Relaxed crystal structures

WO2F (P3121), relaxed in r2SCAN:
{"group": "P3_121", "cell": {"a": 5.469, "c": 6.675}, "sites": [["W", "3a", 0.3689, 0, "1/3"], ["F", "3b", 0.8365, 0, "5/6"], ["O", "6c", 0.6741, 0.1733, 0.5005]]}

TaW3O9F3 (R32), relaxed in r2SCAN:
{"group": "R32", "cell": {"a": 10.926, "c": 6.683}, "sites": [["Ta", "3a", 0, 0, 0], ["W", "9d", 0.4878, 0, 0], ["F", "9e", 0.7487, 0, 0.5], ["O", "9e", 0.251, 0, 0.5], ["O", "18f", 0.8282, 0.9155, 0.1728]]}

TaW3O9F3 (R3m), no spin, relaxed in r2SCAN:
{"group": "R3m", "cell": {"a": 5.456, "c": 26.926}, "sites": [["Ta", "3a", 0, 0, 0.008], ["W", "3a", 0, 0, 0.7521], ["W", "3a", 0, 0, 0.4949], ["W", "3a", 0, 0, 0.2385], ["O", "9b", 0.8306, 0.1694, 0.0416], ["O", "9b", 0.5003, 0.4997, 0.1241], ["O", "9b", 0.1653, 0.8347, 0.2059], ["F", "9b", 0.835, 0.165, 0.2889]]}

AlW6O15F6 (R-3), relaxed in r2SCAN:
{"group": "R-3", "cell": {"a": 14.228, "c": 6.593}, "sites": [["Al", "3a", 0, 0, 0], ["W", "18f", 0.2464, 0.1919, 0.3497], ["F", "18f", 0.1149, 0.0894, 0.1594], ["O", "18f", 0.3599, 0.286, 0.5024], ["O", "18f", 0.5983, 0.4778, 0.8345], ["O", "9d", 0.5, 0, 0.5]]}

TaW2O7F2 (C2), relaxed in r2SCAN:
{"group": "C2", "cell": {"a": 9.364, "b": 5.512, "c": 6.676, "beta": 88.58}, "sites": [["Ta", "2a", 0, 0.965, 0], ["W", "4c", 0.1723, 0.5184, 0.346], ["F", "4c", 0.0813, 0.25, 0.1671], ["O", "4c", 0.2484, 0.7509, 0.5044], ["O", "4c", 0.4191, 0.242, 0.8234], ["O", "4c", 0.8273, 0.0009, 0.1655], ["O", "2b", 0, 0.486, 0.5]]}

TiW2O6F3 (P3m1), relaxed in PBEsol:
{"group": "P3m1", "cell": {"a": 5.418, "c": 6.681}, "sites": [["Ti", "1a", 0, 0, 0.032], ["W", "1c", "2/3", "1/3", 0.3191], ["W", "1b", "1/3", "2/3", 0.6382], ["O", "3d", 0.8327, 0.1673, 0.1723], ["O", "3d", 0.4995, 0.5005, 0.5044], ["F", "3d", 0.1696, 0.8304, 0.8354]]}

W2MoO7F2 (C2), relaxed in r2SCAN:
{"group": "C2", "cell": {"a": 9.307, "b": 5.476, "c": 6.636, "beta": 88.49}, "sites": [["Mo", "2a", 0, 0.972, 0], ["W", "4c", 0.1726, 0.5284, 0.3437], ["F", "4c", 0.0849, 0.2574, 0.168], ["O", "4c", 0.2484, 0.768, 0.5005], ["O", "4c", 0.4168, 0.2532, 0.8318], ["O", "4c", 0.8339, 0.0094, 0.1659], ["O", "2b", 0, 0.5043, 0.5]]}

W2MoO7F2 (C2/m), relaxed in PBEsol:
{"group": "C2/m", "cell": {"a": 9.314, "b": 5.469, "c": 6.661, "beta": 88.19}, "sites": [["Mo", "2a", 0, 0, 0], ["W", "4i", 0.655, 0, 0.3071], ["F", "4f", 0.25, 0.25, 0.5], ["O", "8j", 0.0838, 0.2524, 0.1624], ["O", "4i", 0.8331, 0, 0.1731], ["O", "2d", 0, 0.5, 0.5]]}

W2ReO8F (C2/m), relaxed in PBEsol:
{"group": "C2/m", "cell": {"a": 9.382, "b": 5.326, "c": 6.588, "beta": 91.44}, "sites": [["Re", "2a", 0, 0, 0], ["W", "4i", 0.6793, 0, 0.3197], ["O", "4f", 0.25, 0.25, 0.5], ["O", "8j", 0.0843, 0.2497, 0.1645], ["O", "4i", 0.8363, 0, 0.1634], ["F", "2d", 0, 0.5, 0.5]]}

W4MoReO16F2 (C2/m), relaxed in r2SCAN:
{"group": "C2/m", "cell": {"a": 9.412, "b": 5.333, "c": 13.18, "beta": 91.62}, "sites": [["Re", "2a", 0, 0, 0], ["Mo", "2c", 0, 0, 0.5], ["W", "4i", 0.6799, 0, 0.1592], ["W", "4i", 0.6787, 0, 0.6601], ["O", "8j", 0.2472, 0.2496, 0.251], ["O", "8j", 0.0873, 0.2498, 0.0807], ["O", "8j", 0.077, 0.2508, 0.587], ["O", "4i", 0.8392, 0, 0.0844], ["O", "4i", 0.8272, 0, 0.5769], ["F", "4i", 0.4971, 0, 0.2442]]}

W4Mo2O15F3 (P-3m1), relaxed in PBEsol:
{"group": "P-3m1", "cell": {"a": 5.425, "c": 13.358}, "sites": [["W", "2d", "1/3", "2/3", 0.1047], ["Mo", "2c", 0, 0, 0.2665], ["W", "2d", "1/3", "2/3", 0.5782], ["F", "3e", 0.5, 0, 0], ["O", "6i", 0.1679, 0.8321, 0.1676], ["O", "6i", 0.8343, 0.1657, 0.3358], ["O", "3f", 0.5, 0, 0.5]]}

W6MoRe2O24F3 (C2/m), relaxed in r2SCAN:
{"group": "C2/m", "cell": {"a": 9.408, "b": 5.33, "c": 19.776, "beta": 91.58}, "sites": [["Mo", "2a", 0, 0, 0], ["Re", "4i", -0.0004, 0, 0.3335], ["W", "4i", 0.6786, 0, 0.107], ["W", "4i", 0.32, 0, 0.2275], ["W", "4i", 0.6796, 0, 0.4398], ["O", "8j", 0.0785, 0.2507, 0.0575], ["O", "8j", 0.2506, 0.2505, 0.1668], ["O", "8j", 0.9144, 0.2498, 0.2791], ["O", "8j", 0.0842, 0.25, 0.3884], ["O", "4f", 0.25, 0.25, 0.5], ["O", "4i", 0.8289, 0, 0.0526], ["O", "4i", 0.1625, 0, 0.2788], ["O", "4i", 0.836, 0, 0.3882], ["F", "4i", 0.5004, 0, 0.1692], ["F", "2d", 0, 0.5, 0.5]]}
